Relaxed structures from a DFT study of interstitial C at the Si core of the basal 30° Shockley partial in SiC (P63mc)

They can include metastable forms and reference structures, such as a clean host or a free molecule. Learned potentials proposed many of the starting structures, and made any amorphous part.

The defect in the dipole's cell (C449Si448), relaxed in r2SCAN:
897
Lattice="19.1785 -20.1684 -0.681 18.2296 20.1684 0.7312 0 0 12.3107" pbc="T T T"
C 20.704 -0.312 0.016
Si 11.867 0.265 0.048
Si 17.143 0.311 0.036
Si 20.815 -2.201 0.137
C 15.394 -0.33 0.09
C 17.273 -17.956 0.185
Si 20.837 -17.332 0.19
C 20.889 -15.442 0.245
C 20.895 -5.354 0.243
Si 19.104 -4.729 0.231
C 19.049 -2.834 0.162
C 24.429 -2.801 0.189
Si 15.489 -2.219 0.196
Si 26.215 -2.156 0.226
C 15.556 -15.432 0.282
Si 19.116 -14.808 0.256
C 19.143 -12.912 0.289
C 24.502 -12.927 0.312
Si 15.588 -12.285 0.324
Si 20.927 -12.289 0.289
C 15.593 -10.401 0.325
C 20.932 -10.398 0.301
Si 17.37 -9.77 0.302
Si 22.714 -9.763 0.322
C 17.361 -7.878 0.285
C 22.705 -7.862 0.316
Si 15.582 -7.26 0.3
Si 20.918 -7.245 0.284
C 15.561 -5.375 0.273
Si 13.78 -4.755 0.313
Si 24.472 -4.7 0.279
C 13.74 -2.863 0.277
Si 10.248 -2.318 0.337
C 13.809 -12.899 0.366
C 10.257 -10.392 0.43
C 26.288 -10.405 0.381
Si 12.036 -9.773 0.378
Si 28.071 -9.769 0.446
C 12.032 -7.892 0.358
Si 10.252 -7.286 0.419
Si 26.283 -7.216 0.388
C 10.248 -5.414 0.422
C 26.276 -5.308 0.356
C 28.065 -7.858 0.47
Si 8.478 -4.785 0.496
Si 29.882 -4.684 0.532
C 8.485 -2.907 0.534
C 31.664 -5.346 0.586
C 29.908 -2.787 0.582
Si 4.997 -2.222 0.647
Si 8.666 0.247 0.591
Si 30.15 0.414 0.637
C 3.219 -2.845 0.661
Si 31.719 -2.197 0.674
C 5.073 -0.328 0.746
C 31.842 -0.297 0.814
Si 3.325 0.312 0.773
Si 35.416 0.322 0.829
C 3.426 2.202 0.869
Si 7.051 2.787 0.935
C 8.848 2.114 0.988
C 30.234 2.274 1.002
Si 33.745 2.847 0.955
C 7.091 4.684 0.993
Si 5.304 5.338 0.961
Si 7.112 7.86 1.038
Si 10.698 5.297 1.121
Si 32.023 5.381 1.069
C 10.69 7.211 1.121
Si 28.496 2.941 1.158
C 28.489 4.804 1.179
C 26.711 7.292 1.239
Si 12.472 7.853 1.204
Si 28.488 7.904 1.178
C 12.464 9.753 1.212
Si 24.926 10.398 1.23
C 24.928 12.279 1.224
Si 12.468 12.927 1.241
C 24.988 2.259 1.336
C 12.498 4.683 1.258
C 23.181 4.753 1.332
Si 16.077 5.35 1.329
Si 21.403 5.373 1.348
Si 26.713 5.414 1.251
C 16.053 7.245 1.283
C 21.384 7.264 1.313
Si 17.828 7.876 1.305
Si 23.154 7.895 1.288
C 17.818 9.765 1.292
C 23.15 9.774 1.267
Si 14.247 10.391 1.259
Si 19.596 10.399 1.293
C 14.25 12.293 1.277
C 19.602 12.292 1.298
Si 17.826 12.916 1.305
Si 23.158 12.908 1.27
C 17.85 14.805 1.333
C 23.173 14.79 1.299
Si 16.077 15.439 1.33
Si 21.409 15.43 1.334
C 14.341 2.189 1.425
C 19.705 2.215 1.436
Si 12.524 2.786 1.355
Si 17.917 2.837 1.432
Si 23.214 2.868 1.383
C 17.866 4.726 1.362
C 16.128 17.335 1.389
Si 17.919 17.963 1.409
C 23.33 -0.3 1.531
C 28.682 -0.209 1.5
Si 19.803 0.319 1.541
Si 25.05 0.367 1.456
C 17.999 19.859 1.488
C 18.056 -0.322 1.579
Si 14.451 0.298 1.603
C 19.933 -17.959 1.714
Si 18.17 -17.327 1.732
C 16.391 -2.846 1.734
C 21.723 -2.824 1.699
Si 18.147 -2.211 1.689
Si 23.494 -2.188 1.694
C 12.662 -0.352 1.696
C 18.218 -15.437 1.789
Si 16.45 -14.802 1.82
Si 21.794 -14.815 1.794
C 21.82 -12.916 1.826
Si 18.254 -12.288 1.833
Si 23.607 -12.294 1.848
C 18.26 -10.4 1.839
Si 20.039 -9.767 1.837
C 14.694 -7.879 1.848
C 20.03 -7.872 1.824
Si 18.247 -7.252 1.817
C 18.224 -5.365 1.782
C 23.578 -5.337 1.82
Si 16.44 -4.739 1.794
Si 21.779 -4.72 1.777
C 27.142 -2.763 1.833
Si 12.827 -2.234 1.809
C 16.473 -12.91 1.853
Si 12.926 -12.272 1.915
C 12.927 -10.396 1.908
C 23.61 -10.398 1.867
Si 14.703 -9.769 1.867
Si 25.394 -9.762 1.911
C 25.386 -7.851 1.918
Si 12.913 -7.265 1.884
Si 23.597 -7.233 1.86
C 12.893 -5.379 1.868
Si 11.112 -4.758 1.944
Si 27.174 -4.671 1.912
Si 9.364 -9.775 1.978
C 9.361 -7.899 1.964
Si 7.588 -7.277 2.023
Si 28.963 -7.222 2.026
C 7.597 -5.402 2.045
C 28.967 -5.319 2.039
C 11.066 -2.832 1.951
Si 5.837 -4.751 2.104
Si 32.575 -4.719 2.148
Si 7.664 -2.26 2.116
Si 28.926 -2.097 2.102
C 5.875 -2.857 2.161
C 32.623 -2.817 2.207
Si 2.346 -2.209 2.21
C 7.826 -0.368 2.194
Si 34.42 -2.199 2.251
C 2.419 -0.314 2.288
C 34.5 -0.302 2.35
Si 0.666 0.319 2.308
Si 6.025 0.287 2.274
Si 32.733 0.337 2.386
C 6.126 2.174 2.442
Si 4.345 2.82 2.426
C 32.849 2.223 2.489
C 4.396 4.713 2.484
Si 9.781 2.727 2.619
Si 31.105 2.867 2.56
C 9.792 4.645 2.624
C 31.129 4.756 2.614
Si 8.001 5.309 2.557
C 8.008 7.221 2.582
Si 9.793 7.849 2.65
C 27.591 2.385 2.732
Si 29.374 5.418 2.7
C 29.378 7.295 2.708
C 9.787 9.754 2.675
Si 11.569 10.393 2.741
Si 27.489 0.581 2.846
Si 25.818 2.941 2.846
C 25.821 4.802 2.813
Si 13.395 5.329 2.799
C 13.376 7.23 2.759
C 24.042 7.284 2.827
Si 15.154 7.866 2.81
Si 20.493 7.885 2.849
Si 25.817 7.903 2.783
C 15.144 9.759 2.804
C 20.486 9.77 2.831
C 25.815 9.776 2.762
Si 16.924 10.395 2.827
Si 22.262 10.402 2.811
C 11.567 12.3 2.765
C 16.93 12.292 2.839
C 22.267 12.29 2.811
Si 15.15 12.917 2.825
Si 20.494 12.914 2.838
C 11.607 2.135 2.897
C 22.352 2.23 2.944
C 15.192 4.713 2.869
C 20.526 4.736 2.9
Si 18.744 5.361 2.894
Si 24.047 5.403 2.855
C 18.721 7.255 2.852
C 15.175 14.81 2.853
C 20.515 14.801 2.867
Si 18.747 15.436 2.882
C 18.793 17.33 2.937
C 28.909 -0.392 3.021
C 25.914 -0.258 3.028
C 17.038 2.206 2.981
Si 15.239 2.824 2.953
Si 20.572 2.848 2.962
C 15.403 -0.334 3.135
C 20.692 -0.314 3.1
Si 17.148 0.31 3.094
Si 22.434 0.334 3.057
C 19.045 -2.835 3.243
Si 20.808 -2.202 3.219
C 17.272 -17.954 3.26
Si 20.839 -17.333 3.265
C 20.89 -15.442 3.322
Si 19.117 -14.807 3.333
C 15.562 -5.375 3.348
C 20.892 -5.355 3.323
Si 19.102 -4.73 3.31
C 13.741 -2.867 3.334
C 24.424 -2.795 3.275
Si 15.49 -2.223 3.26
Si 26.212 -2.14 3.305
Si 11.792 0.255 3.297
C 15.556 -15.429 3.358
C 13.809 -12.897 3.442
C 19.143 -12.912 3.366
C 24.5 -12.925 3.389
Si 15.588 -12.284 3.4
Si 20.927 -12.289 3.366
C 15.593 -10.401 3.4
C 20.932 -10.398 3.379
Si 17.37 -9.77 3.379
Si 22.714 -9.765 3.4
C 12.033 -7.891 3.435
C 17.362 -7.878 3.361
C 22.704 -7.864 3.395
Si 15.582 -7.26 3.377
Si 20.917 -7.246 3.362
C 26.272 -5.312 3.442
Si 13.782 -4.758 3.385
Si 24.47 -4.697 3.36
C 10.257 -10.389 3.508
C 26.287 -10.405 3.46
Si 12.037 -9.772 3.453
Si 28.071 -9.769 3.524
C 28.065 -7.858 3.547
Si 10.252 -7.287 3.487
Si 26.281 -7.218 3.47
C 10.247 -5.416 3.493
Si 8.475 -4.791 3.584
Si 29.895 -4.694 3.606
C 8.473 -2.918 3.645
C 29.934 -2.813 3.645
Si 10.228 -2.317 3.598
C 31.673 -5.357 3.662
C 3.219 -2.845 3.732
Si 4.998 -2.222 3.716
Si 31.723 -2.189 3.75
C 5.083 -0.327 3.788
Si 3.329 0.312 3.828
Si 8.594 0.262 3.84
C 31.836 -0.281 3.917
Si 35.418 0.323 3.899
C 3.429 2.202 3.943
Si 7.037 2.802 4.02
Si 33.745 2.85 4.031
Si 5.301 5.343 4.04
Si 30.103 0.408 4.114
C 8.812 2.138 4.084
C 30.209 2.283 4.121
C 7.083 4.694 4.073
Si 32.023 5.383 4.146
Si 7.112 7.86 4.116
C 10.218 -0.507 4.16
Si 10.7 5.297 4.195
C 10.691 7.211 4.198
Si 28.477 2.957 4.258
C 12.504 4.688 4.33
C 28.485 4.818 4.257
Si 26.709 5.424 4.333
C 26.709 7.299 4.317
Si 12.473 7.853 4.281
Si 28.488 7.908 4.256
C 12.465 9.753 4.29
C 23.149 9.777 4.346
Si 14.249 10.389 4.336
Si 24.926 10.4 4.308
C 24.929 12.281 4.301
Si 12.472 12.922 4.318
Si 23.158 12.908 4.345
C 24.984 2.264 4.415
Si 12.537 2.796 4.426
C 17.864 4.725 4.441
C 23.178 4.756 4.41
Si 16.076 5.348 4.408
Si 21.401 5.375 4.427
C 16.052 7.245 4.361
C 21.383 7.266 4.391
Si 17.827 7.876 4.383
Si 23.152 7.898 4.367
C 17.818 9.765 4.369
Si 19.596 10.399 4.371
C 14.253 12.289 4.354
C 19.603 12.292 4.376
Si 17.826 12.915 4.383
C 17.851 14.805 4.411
C 23.173 14.791 4.372
Si 16.078 15.439 4.406
Si 21.409 15.431 4.409
C 14.357 2.191 4.497
C 19.702 2.215 4.517
Si 17.914 2.835 4.512
Si 23.212 2.87 4.464
C 16.129 17.336 4.462
Si 17.919 17.964 4.484
C 23.322 -0.295 4.616
Si 19.793 0.319 4.624
Si 25.045 0.367 4.552
C 17.999 19.86 4.563
C 18.038 -0.321 4.662
Si 14.537 0.297 4.666
C 19.937 -17.96 4.79
Si 18.172 -17.328 4.808
C 16.38 -2.843 4.814
C 21.72 -2.825 4.778
Si 18.14 -2.21 4.769
Si 23.488 -2.183 4.775
C 12.847 -0.367 4.753
C 18.219 -15.437 4.866
Si 16.451 -14.801 4.897
Si 21.791 -14.811 4.872
C 16.473 -12.908 4.931
C 21.818 -12.914 4.904
Si 18.254 -12.288 4.91
Si 23.607 -12.295 4.927
C 18.26 -10.4 4.917
C 23.609 -10.398 4.946
Si 14.708 -9.774 4.945
Si 20.039 -9.768 4.915
C 14.705 -7.891 4.925
C 20.028 -7.872 4.903
Si 18.245 -7.252 4.895
Si 23.596 -7.234 4.938
C 12.927 -5.418 4.946
C 18.22 -5.364 4.861
C 23.576 -5.339 4.898
Si 16.434 -4.737 4.873
Si 21.778 -4.72 4.856
C 27.189 -2.731 4.901
Si 12.873 -2.261 4.883
Si 12.927 -12.268 4.993
C 12.929 -10.392 4.985
Si 25.393 -9.763 4.99
C 9.365 -7.891 5.042
C 25.385 -7.853 4.998
Si 12.93 -7.285 4.962
Si 11.153 -4.838 5.019
Si 27.187 -4.66 4.981
C 11.166 -3.009 5.021
Si 9.366 -9.771 5.057
Si 7.587 -7.279 5.103
Si 28.964 -7.224 5.102
C 7.589 -5.406 5.125
C 28.972 -5.321 5.115
Si 5.827 -4.757 5.182
Si 32.58 -4.722 5.221
C 5.842 -2.87 5.24
Si 7.601 -2.252 5.198
Si 29.028 -2.128 5.175
C 32.634 -2.824 5.279
Si 2.353 -2.209 5.287
Si 34.43 -2.201 5.327
C 7.614 -0.358 5.294
C 2.438 -0.314 5.363
C 34.53 -0.304 5.424
Si 0.676 0.318 5.382
Si 5.928 0.303 5.365
Si 32.78 0.335 5.454
C 6.101 2.188 5.522
Si 4.334 2.831 5.506
C 29.192 -0.25 5.601
C 32.854 2.229 5.565
Si 31.11 2.89 5.647
C 4.389 4.72 5.562
Si 8.003 5.31 5.634
Si 9.8 2.74 5.686
C 9.797 4.652 5.701
C 31.135 4.771 5.696
C 8.009 7.221 5.66
Si 9.793 7.848 5.728
C 27.592 2.375 5.795
Si 29.377 5.43 5.776
C 13.374 7.228 5.837
C 29.379 7.302 5.785
C 9.787 9.753 5.753
C 25.816 9.779 5.84
Si 11.569 10.392 5.819
C 11.569 12.299 5.842
C 10.244 -0.516 5.899
Si 25.836 2.93 5.921
C 25.822 4.799 5.89
Si 13.393 5.326 5.88
Si 24.05 5.401 5.933
C 18.722 7.255 5.93
C 24.042 7.285 5.904
Si 15.154 7.865 5.888
Si 20.493 7.885 5.928
Si 25.818 7.906 5.862
C 15.144 9.757 5.882
C 20.486 9.77 5.909
Si 16.925 10.394 5.905
Si 22.262 10.403 5.89
C 16.931 12.291 5.917
C 22.268 12.291 5.889
Si 15.152 12.915 5.902
Si 20.495 12.915 5.915
C 15.178 14.808 5.93
C 20.517 14.802 5.944
C 11.638 2.154 5.957
C 22.355 2.229 6.026
Si 15.235 2.823 6.034
Si 20.575 2.847 6.041
C 15.19 4.712 5.95
C 20.528 4.736 5.978
Si 18.745 5.361 5.972
Si 18.749 15.437 5.959
C 18.797 17.332 6.013
C 25.943 -0.285 6.063
Si 22.44 0.334 6.141
C 17.035 2.206 6.064
C 15.395 -0.33 6.247
C 20.696 -0.313 6.182
Si 11.868 0.265 6.203
Si 17.145 0.311 6.193
Si 27.597 0.55 6.166
C 17.277 -17.954 6.337
Si 20.837 -17.333 6.345
C 19.046 -2.835 6.32
C 24.426 -2.802 6.347
Si 20.81 -2.202 6.298
C 15.558 -15.427 6.436
C 20.889 -15.442 6.4
Si 19.116 -14.808 6.411
C 19.142 -12.912 6.444
Si 20.927 -12.289 6.445
C 17.362 -7.877 6.441
Si 20.917 -7.245 6.44
C 15.561 -5.375 6.429
C 20.893 -5.355 6.401
Si 19.102 -4.73 6.388
Si 24.471 -4.699 6.435
C 13.74 -2.862 6.433
Si 15.49 -2.219 6.352
Si 26.207 -2.143 6.359
C 13.81 -12.892 6.521
C 24.502 -12.928 6.467
Si 15.589 -12.282 6.48
C 15.594 -10.399 6.481
C 20.932 -10.398 6.457
C 26.288 -10.406 6.537
Si 12.037 -9.772 6.533
Si 17.371 -9.769 6.457
Si 22.714 -9.764 6.478
C 12.032 -7.891 6.513
C 22.704 -7.863 6.473
Si 15.582 -7.259 6.455
Si 26.284 -7.214 6.545
C 26.278 -5.302 6.513
Si 13.781 -4.755 6.468
Si 10.248 -2.318 6.493
C 10.258 -10.391 6.587
Si 28.071 -9.769 6.601
C 28.066 -7.858 6.624
Si 10.252 -7.285 6.575
C 10.248 -5.414 6.578
C 31.673 -5.352 6.739
Si 8.477 -4.785 6.651
Si 29.895 -4.698 6.68
C 8.485 -2.907 6.69
C 29.942 -2.806 6.724
Si 8.666 0.247 6.746
C 3.218 -2.845 6.816
Si 4.997 -2.222 6.803
Si 31.755 -2.194 6.823
C 5.073 -0.328 6.9
Si 3.325 0.312 6.927
C 31.905 -0.295 6.977
Si 35.43 0.323 6.977
C 3.426 2.202 7.024
Si 30.175 0.35 7.062
C 8.847 2.114 7.143
Si 7.05 2.787 7.091
Si 33.751 2.852 7.107
C 7.091 4.684 7.149
Si 5.304 5.337 7.117
C 30.219 2.256 7.18
Si 32.027 5.391 7.224
Si 7.112 7.859 7.193
Si 28.491 2.97 7.315
C 28.495 4.826 7.33
Si 10.698 5.296 7.276
C 10.69 7.211 7.277
Si 28.489 7.905 7.336
C 12.498 4.683 7.414
Si 26.713 5.419 7.408
C 16.053 7.245 7.439
C 26.71 7.296 7.394
Si 12.473 7.853 7.359
Si 23.154 7.896 7.446
C 12.465 9.753 7.367
C 17.818 9.765 7.447
C 23.15 9.775 7.425
Si 14.248 10.39 7.414
Si 19.596 10.399 7.449
Si 24.926 10.398 7.387
C 14.253 12.29 7.432
C 24.928 12.279 7.381
Si 12.472 12.923 7.395
Si 23.158 12.908 7.426
C 25.002 2.25 7.491
Si 12.524 2.786 7.51
Si 23.226 2.863 7.543
C 17.866 4.726 7.519
C 23.184 4.751 7.488
Si 16.077 5.349 7.485
Si 21.405 5.372 7.505
C 21.385 7.264 7.469
Si 17.828 7.876 7.461
C 19.603 12.292 7.454
Si 17.827 12.915 7.46
C 17.852 14.805 7.488
C 23.173 14.791 7.455
Si 16.08 15.438 7.484
Si 21.408 15.43 7.489
C 16.133 17.335 7.54
Si 25.082 0.349 7.619
C 14.34 2.189 7.581
C 19.706 2.215 7.595
Si 17.917 2.837 7.59
Si 17.922 17.963 7.562
C 18.008 19.859 7.639
C 18.058 -0.322 7.74
C 23.347 -0.298 7.7
Si 19.805 0.32 7.705
Si 18.147 -2.21 7.847
Si 14.451 0.298 7.759
C 19.935 -17.959 7.869
Si 18.172 -17.328 7.887
C 18.219 -15.438 7.944
Si 21.794 -14.815 7.949
C 18.223 -5.364 7.939
Si 21.78 -4.719 7.933
C 16.391 -2.846 7.891
C 21.727 -2.823 7.856
Si 23.5 -2.185 7.853
C 12.662 -0.352 7.851
Si 16.452 -14.801 7.975
C 16.474 -12.909 8.009
C 21.82 -12.916 7.981
Si 18.255 -12.288 7.988
Si 23.607 -12.294 8.004
C 18.261 -10.4 7.995
C 23.61 -10.397 8.023
Si 14.703 -9.769 8.023
Si 20.039 -9.767 7.993
C 14.694 -7.879 8.003
C 20.029 -7.872 7.981
Si 12.912 -7.265 8.04
Si 18.247 -7.252 7.973
Si 23.597 -7.232 8.016
C 12.893 -5.379 8.024
C 23.579 -5.337 7.976
Si 16.44 -4.739 7.95
C 27.208 -2.72 7.971
Si 12.827 -2.234 7.964
Si 12.926 -12.271 8.072
C 12.927 -10.395 8.063
Si 9.364 -9.776 8.134
Si 25.394 -9.761 8.067
C 9.361 -7.9 8.12
C 25.387 -7.849 8.073
Si 11.112 -4.758 8.1
Si 27.192 -4.657 8.055
C 11.066 -2.832 8.107
Si 7.588 -7.277 8.179
Si 28.964 -7.225 8.18
C 7.596 -5.402 8.201
C 28.975 -5.322 8.19
Si 5.837 -4.751 8.259
Si 32.581 -4.725 8.301
C 5.875 -2.857 8.316
Si 7.664 -2.26 8.271
Si 29.065 -2.162 8.26
C 7.826 -0.368 8.349
C 32.638 -2.828 8.361
Si 2.346 -2.209 8.366
Si 34.435 -2.202 8.406
C 2.42 -0.314 8.444
Si 6.025 0.286 8.43
C 29.296 -0.295 8.541
C 34.543 -0.306 8.504
Si 0.668 0.318 8.464
Si 32.795 0.332 8.53
Si 27.65 0.541 8.518
C 6.126 2.174 8.597
C 32.862 2.226 8.639
Si 4.345 2.819 8.581
C 4.395 4.712 8.639
Si 31.114 2.884 8.709
Si 8.001 5.309 8.712
C 8.008 7.22 8.738
Si 9.781 2.727 8.774
C 9.792 4.645 8.779
C 31.137 4.767 8.767
Si 9.793 7.849 8.805
C 9.787 9.754 8.831
C 27.632 2.359 8.882
Si 29.375 5.412 8.863
C 13.376 7.23 8.914
C 29.378 7.292 8.868
Si 25.82 7.9 8.94
C 25.816 9.774 8.919
Si 11.569 10.392 8.896
C 11.569 12.299 8.92
Si 25.862 2.912 8.998
C 15.191 4.713 9.025
C 25.833 4.786 8.965
Si 13.395 5.329 8.955
Si 18.747 5.36 9.05
Si 24.059 5.393 9.01
C 18.722 7.254 9.008
C 24.046 7.278 8.982
Si 15.154 7.866 8.965
Si 20.495 7.883 9.005
C 15.144 9.758 8.96
C 20.486 9.769 8.987
Si 16.925 10.394 8.983
Si 22.262 10.401 8.968
C 16.932 12.291 8.994
C 22.267 12.289 8.967
Si 15.152 12.915 8.98
Si 20.494 12.914 8.993
C 15.179 14.807 9.008
C 20.515 14.801 9.022
Si 18.747 15.436 9.037
C 11.607 2.135 9.052
C 17.037 2.206 9.137
C 22.363 2.228 9.102
Si 15.238 2.824 9.109
Si 20.58 2.846 9.119
C 20.53 4.734 9.056
C 18.793 17.33 9.093
C 26.071 -0.252 9.177
Si 22.46 0.333 9.223
C 15.402 -0.334 9.291
C 20.708 -0.311 9.263
Si 17.147 0.31 9.25
C 17.278 -17.956 9.417
Si 20.838 -17.333 9.421
C 19.049 -2.833 9.399
C 24.449 -2.79 9.421
Si 15.489 -2.222 9.416
Si 20.815 -2.2 9.376
Si 26.243 -2.126 9.445
C 15.559 -15.429 9.514
C 20.89 -15.442 9.478
Si 19.117 -14.808 9.489
C 19.143 -12.913 9.522
C 24.5 -12.925 9.544
Si 20.927 -12.29 9.522
C 20.932 -10.398 9.534
Si 17.37 -9.77 9.534
C 17.361 -7.878 9.517
Si 15.582 -7.26 9.533
Si 20.918 -7.245 9.518
C 15.561 -5.375 9.503
C 20.894 -5.354 9.479
Si 13.781 -4.758 9.541
Si 19.103 -4.729 9.466
Si 24.479 -4.692 9.511
C 13.741 -2.867 9.49
Si 11.791 0.255 9.452
C 13.811 -12.894 9.597
Si 15.589 -12.283 9.556
C 15.594 -10.4 9.555
C 26.288 -10.405 9.614
Si 12.036 -9.774 9.609
Si 22.714 -9.764 9.555
C 12.032 -7.892 9.591
C 22.704 -7.864 9.55
Si 10.252 -7.287 9.643
Si 26.285 -7.212 9.621
C 10.246 -5.416 9.648
C 26.282 -5.299 9.588
C 10.257 -10.392 9.665
Si 28.071 -9.768 9.679
C 28.067 -7.857 9.702
Si 8.475 -4.791 9.74
C 31.673 -5.354 9.817
Si 29.894 -4.706 9.761
C 8.473 -2.918 9.8
C 29.944 -2.818 9.806
Si 10.227 -2.317 9.753
C 3.219 -2.845 9.888
Si 4.998 -2.222 9.872
Si 31.753 -2.191 9.902
C 5.082 -0.327 9.945
C 31.894 -0.293 10.043
Si 3.329 0.311 9.985
Si 8.593 0.262 9.995
Si 30.155 0.369 10.021
Si 35.429 0.321 10.061
C 3.429 2.201 10.099
C 8.812 2.138 10.24
C 30.237 2.256 10.241
Si 7.036 2.802 10.176
Si 33.752 2.85 10.183
C 7.083 4.694 10.228
Si 5.301 5.343 10.195
C 10.217 -0.507 10.315
Si 32.028 5.389 10.297
Si 7.112 7.859 10.271
Si 28.493 2.894 10.412
C 28.489 4.78 10.419
Si 10.7 5.297 10.35
C 10.691 7.211 10.353
Si 12.473 7.853 10.436
Si 28.488 7.903 10.413
C 12.465 9.753 10.445
C 12.503 4.688 10.485
Si 26.718 5.404 10.487
C 16.052 7.245 10.517
C 21.387 7.263 10.547
C 26.712 7.286 10.473
Si 17.828 7.876 10.539
Si 23.157 7.893 10.523
C 17.818 9.765 10.525
C 23.151 9.773 10.502
Si 14.248 10.39 10.491
Si 19.596 10.399 10.526
Si 24.927 10.398 10.464
C 14.253 12.29 10.509
C 19.603 12.292 10.532
C 24.929 12.28 10.457
Si 12.472 12.922 10.473
Si 17.826 12.915 10.538
Si 23.158 12.908 10.501
C 23.173 14.791 10.528
C 25.013 2.257 10.567
Si 12.537 2.796 10.582
Si 23.233 2.862 10.618
C 17.865 4.724 10.596
C 23.188 4.749 10.565
Si 16.076 5.348 10.563
Si 21.408 5.371 10.582
C 17.851 14.805 10.567
Si 16.078 15.438 10.563
Si 21.409 15.431 10.564
C 16.13 17.334 10.623
Si 17.921 17.963 10.643
Si 25.148 0.371 10.696
C 14.357 2.191 10.653
C 19.703 2.214 10.67
Si 17.914 2.835 10.666
C 18.006 19.858 10.724
C 18.04 -0.32 10.816
C 23.39 -0.29 10.769
Si 14.535 0.297 10.821
Si 19.796 0.319 10.778
C 19.936 -17.96 10.948
C 21.735 -2.819 10.93
Si 18.141 -2.209 10.923
Si 23.51 -2.179 10.926
C 12.846 -0.367 10.908
Si 18.172 -17.329 10.966
C 18.219 -15.439 11.023
Si 21.791 -14.811 11.028
C 18.22 -5.363 11.016
C 23.581 -5.336 11.049
Si 16.435 -4.737 11.028
Si 21.784 -4.717 11.009
C 16.381 -2.842 10.969
Si 12.872 -2.261 11.038
Si 16.451 -14.802 11.054
C 16.473 -12.909 11.087
C 21.818 -12.914 11.059
Si 12.926 -12.274 11.149
Si 18.254 -12.288 11.066
Si 23.607 -12.294 11.082
C 12.928 -10.396 11.141
C 18.26 -10.4 11.072
C 23.61 -10.398 11.101
Si 14.707 -9.776 11.1
Si 20.039 -9.768 11.071
Si 25.394 -9.761 11.144
C 14.704 -7.893 11.081
C 20.028 -7.872 11.058
C 25.387 -7.85 11.149
Si 12.929 -7.286 11.118
Si 18.246 -7.252 11.05
Si 23.598 -7.232 11.091
C 12.926 -5.418 11.101
Si 27.189 -4.659 11.137
C 27.199 -2.727 11.058
Si 9.365 -9.772 11.212
C 9.364 -7.892 11.198
Si 11.153 -4.838 11.174
C 11.166 -3.009 11.176
Si 7.587 -7.279 11.258
Si 28.964 -7.224 11.26
C 7.589 -5.406 11.281
C 28.972 -5.321 11.271
Si 5.827 -4.757 11.337
Si 29.044 -2.145 11.32
Si 32.576 -4.722 11.381
C 5.842 -2.87 11.396
C 32.626 -2.824 11.444
Si 7.601 -2.252 11.353
Si 2.353 -2.209 11.444
C 7.614 -0.358 11.449
C 29.21 -0.256 11.403
Si 34.426 -2.203 11.488
C 2.438 -0.314 11.521
Si 0.675 0.317 11.543
Si 5.928 0.303 11.521
C 34.526 -0.307 11.585
Si 32.777 0.331 11.6
C 6.101 2.188 11.677
C 32.86 2.223 11.717
Si 4.334 2.831 11.661
C 4.389 4.72 11.718
Si 9.8 2.74 11.841
Si 31.122 2.893 11.773
C 31.138 4.77 11.839
Si 8.003 5.31 11.789
C 8.009 7.221 11.815
C 9.797 4.652 11.856
Si 29.374 5.413 11.93
C 29.378 7.291 11.941
Si 9.793 7.849 11.883
C 9.787 9.754 11.908
C 27.618 2.275 11.988
C 25.836 4.774 12.047
Si 13.393 5.326 12.036
C 13.374 7.228 11.993
Si 15.153 7.865 12.043
Si 25.821 7.9 12.015
C 15.143 9.758 12.037
C 25.817 9.776 11.995
Si 11.569 10.393 11.974
Si 22.262 10.402 12.044
C 11.568 12.3 11.998
C 22.268 12.291 12.044
C 10.243 -0.516 12.055
C 11.638 2.154 12.112
Si 25.862 2.896 12.082
C 15.19 4.712 12.105
C 20.529 4.735 12.132
Si 18.746 5.36 12.126
Si 24.06 5.389 12.087
C 18.722 7.255 12.085
C 24.047 7.276 12.06
Si 20.494 7.884 12.082
C 20.486 9.77 12.064
Si 16.924 10.394 12.061
C 16.93 12.291 12.072
Si 15.15 12.916 12.058
Si 20.495 12.915 12.071
C 15.175 14.808 12.087
C 20.517 14.802 12.1
Si 18.748 15.436 12.116
C 17.035 2.206 12.218
C 22.359 2.228 12.173
Si 15.235 2.823 12.189
Si 20.577 2.846 12.192
C 18.797 17.331 12.172
C 26.015 -0.273 12.283
Si 22.454 0.332 12.28
Si 27.727 0.411 12.282
